Relaxed structures from a DFT study of the As vacancy at the antiphase boundary on (110) in AlAs (F-43m)

They can include metastable forms and reference structures, such as a clean host or a free molecule. Learned potentials proposed many of the starting structures, and made any amorphous part.

A guest at one site (Al108As107, charge +1), relaxed in r2SCAN:
215
Lattice="0 11.3577 0 -12.0466 0 0 0 0 36.3408" pbc="T T T"
Al -10.039 3.059 0.906
Al -6.023 3.059 0.905
Al -2.008 3.059 0.905
As -8.031 4.476 0.891
As -4.015 4.477 0.891
As 0 4.476 0.891
Al -10.039 8.738 0.905
Al -6.024 8.738 0.905
Al -2.007 8.738 0.905
As -8.031 10.156 0.892
As -4.015 10.155 0.891
As 0 10.156 0.892
Al -8.031 0.221 2.889
Al -4.015 0.22 2.888
Al 0 0.221 2.889
As -10.039 1.638 2.93
As -6.023 1.637 2.927
As -2.008 1.637 2.927
Al -8.031 5.9 2.888
Al -4.015 5.901 2.888
Al 0.001 5.9 2.888
As -10.039 7.317 2.927
As -6.024 7.317 2.927
As -2.007 7.317 2.927
Al -10.039 3.079 4.934
Al -6.022 3.08 4.927
Al -2.008 3.08 4.927
As -8.031 4.483 4.884
As -4.015 4.485 4.883
As 0 4.483 4.884
Al -10.039 8.758 4.929
Al -6.024 8.758 4.929
Al -2.007 8.758 4.929
As -8.032 10.164 4.887
As -4.015 10.162 4.884
As 0.001 10.164 4.887
As -10.039 1.546 6.909
As -6.022 1.545 6.895
As -2.009 1.545 6.895
As -10.039 7.22 6.896
As -6.024 7.222 6.898
As -2.006 7.222 6.898
Al -8.03 0.087 6.986
Al -4.015 0.085 6.982
Al -0.001 0.087 6.986
Al -8.031 5.761 6.983
Al -4.015 5.764 6.983
Al 0 5.761 6.983
Al -8.028 4.172 8.966
Al -4.015 4.179 8.967
Al -0.003 4.172 8.966
Al -8.032 9.853 8.965
Al -4.015 9.851 8.962
Al 0.001 9.853 8.965
As -10.039 2.719 9.078
As -6.02 2.712 9.062
As -2.011 2.712 9.062
As -10.039 8.394 9.059
As -6.024 8.395 9.062
As -2.007 8.395 9.062
Al -10.039 1.173 11.036
Al -6.017 1.174 11.015
Al -2.014 1.174 11.014
Al -10.039 6.863 11.016
Al -6.028 6.868 11.023
Al -2.003 6.868 11.024
As -12.045 5.458 11.072
As -8.032 5.458 11.072
As -4.015 5.468 11.075
As -8.03 11.134 11.077
As -4.015 11.116 11.08
As -0.001 11.134 11.077
As -6.019 2.62 13.022
As -2.012 2.62 13.022
Al -4.016 4.041 13.05
Al -0.009 4.038 13.05
As -10.039 8.3 13.036
As -10.039 2.637 13.064
Al -8.022 4.038 13.05
As -6.042 8.297 13.053
As -1.988 8.297 13.053
Al -12.031 9.734 13.069
Al -8.046 9.733 13.069
Al -4.015 9.7 13.071
Al -6.013 1.205 15.034
Al -2.018 1.205 15.034
Al -10.038 6.881 15.046
Al -10.038 1.242 15.081
As -12.018 5.424 15.075
As -8.06 5.423 15.076
As -4.015 5.455 15.059
Al -6.032 6.861 15.063
Al -1.999 6.862 15.062
As -4.015 11.134 15.064
As -12.035 11.176 15.092
As -8.042 11.175 15.091
As -6.044 2.606 17.06
As -1.988 2.606 17.06
Al -12.003 3.994 17.06
Al -8.079 3.991 17.06
Al -4.016 4.057 17.06
As -10.039 8.297 17.06
As -6.029 8.296 17.06
As -2.001 8.296 17.06
Al -12.043 9.718 17.06
Al -8.034 9.717 17.06
Al -4.015 9.714 17.06
Al -10.038 1.24 19.041
As -12.018 5.424 19.046
As -8.06 5.423 19.045
As -12.035 11.176 19.029
As -8.042 11.175 19.029
Al -6.013 1.205 19.086
Al -2.018 1.205 19.087
As -4.015 5.455 19.062
Al -10.038 6.881 19.074
Al -6.032 6.861 19.058
Al -1.999 6.862 19.058
As -4.015 11.134 19.056
Al -4.015 9.7 21.05
As -10.039 2.637 21.057
As -6.019 2.62 21.099
As -2.012 2.62 21.099
Al -8.022 4.038 21.07
Al -4.016 4.041 21.071
Al -0.009 4.038 21.07
As -10.039 8.3 21.084
As -6.042 8.296 21.068
As -1.988 8.297 21.068
Al -12.031 9.733 21.051
Al -8.046 9.733 21.051
As -12.045 5.458 23.048
As -8.032 5.458 23.048
As -4.015 5.468 23.046
As -8.03 11.134 23.043
As -4.015 11.115 23.041
As -0.001 11.134 23.043
Al -10.039 1.173 23.084
Al -6.017 1.174 23.106
Al -2.014 1.174 23.106
Al -10.039 6.863 23.105
Al -6.028 6.868 23.097
Al -2.003 6.868 23.097
As -10.039 2.719 25.043
As -6.02 2.712 25.059
As -2.011 2.712 25.059
As -10.039 8.394 25.061
As -6.024 8.395 25.059
As -2.007 8.395 25.059
Al -8.028 4.172 25.155
Al -4.015 4.178 25.154
Al -0.003 4.172 25.155
Al -8.032 9.853 25.156
Al -4.015 9.851 25.158
Al 0.001 9.853 25.156
Al -8.03 0.087 27.135
Al -4.015 0.085 27.138
Al -0.001 0.087 27.135
Al -8.031 5.761 27.137
Al -4.015 5.764 27.137
Al 0 5.761 27.137
As -10.039 1.546 27.211
As -6.022 1.545 27.225
As -2.009 1.545 27.225
As -10.039 7.22 27.224
As -6.024 7.222 27.223
As -2.006 7.222 27.223
Al -10.039 3.079 29.187
Al -6.022 3.08 29.194
Al -2.008 3.08 29.194
As -8.031 4.483 29.237
As -4.015 4.485 29.237
As 0 4.483 29.237
Al -10.039 8.758 29.192
Al -6.024 8.758 29.191
Al -2.007 8.758 29.191
As -8.032 10.164 29.234
As -4.015 10.162 29.236
As 0.001 10.164 29.234
Al -8.031 0.221 31.231
Al -4.015 0.22 31.232
Al 0 0.221 31.231
As -10.039 1.637 31.19
As -6.023 1.637 31.194
As -2.008 1.637 31.194
Al -8.031 5.9 31.232
Al -4.015 5.901 31.233
Al 0.001 5.9 31.233
As -10.039 7.317 31.194
As -6.024 7.317 31.193
As -2.007 7.317 31.193
Al -10.039 3.059 33.214
Al -6.023 3.059 33.216
Al -2.008 3.059 33.216
As -8.031 4.476 33.229
As -4.015 4.477 33.229
As 0 4.476 33.229
Al -10.039 8.738 33.216
Al -6.024 8.738 33.216
Al -2.007 8.738 33.216
As -8.031 10.156 33.229
As -4.015 10.155 33.229
As 0 10.156 33.229
Al -8.031 0.219 35.231
Al -4.015 0.219 35.231
Al 0 0.219 35.231
As -10.039 1.64 35.231
As -6.023 1.639 35.231
As -2.008 1.639 35.231
Al -8.031 5.898 35.231
Al -4.015 5.898 35.231
Al 0 5.898 35.231
As -10.039 7.318 35.231
As -6.024 7.318 35.231
As -2.007 7.318 35.231
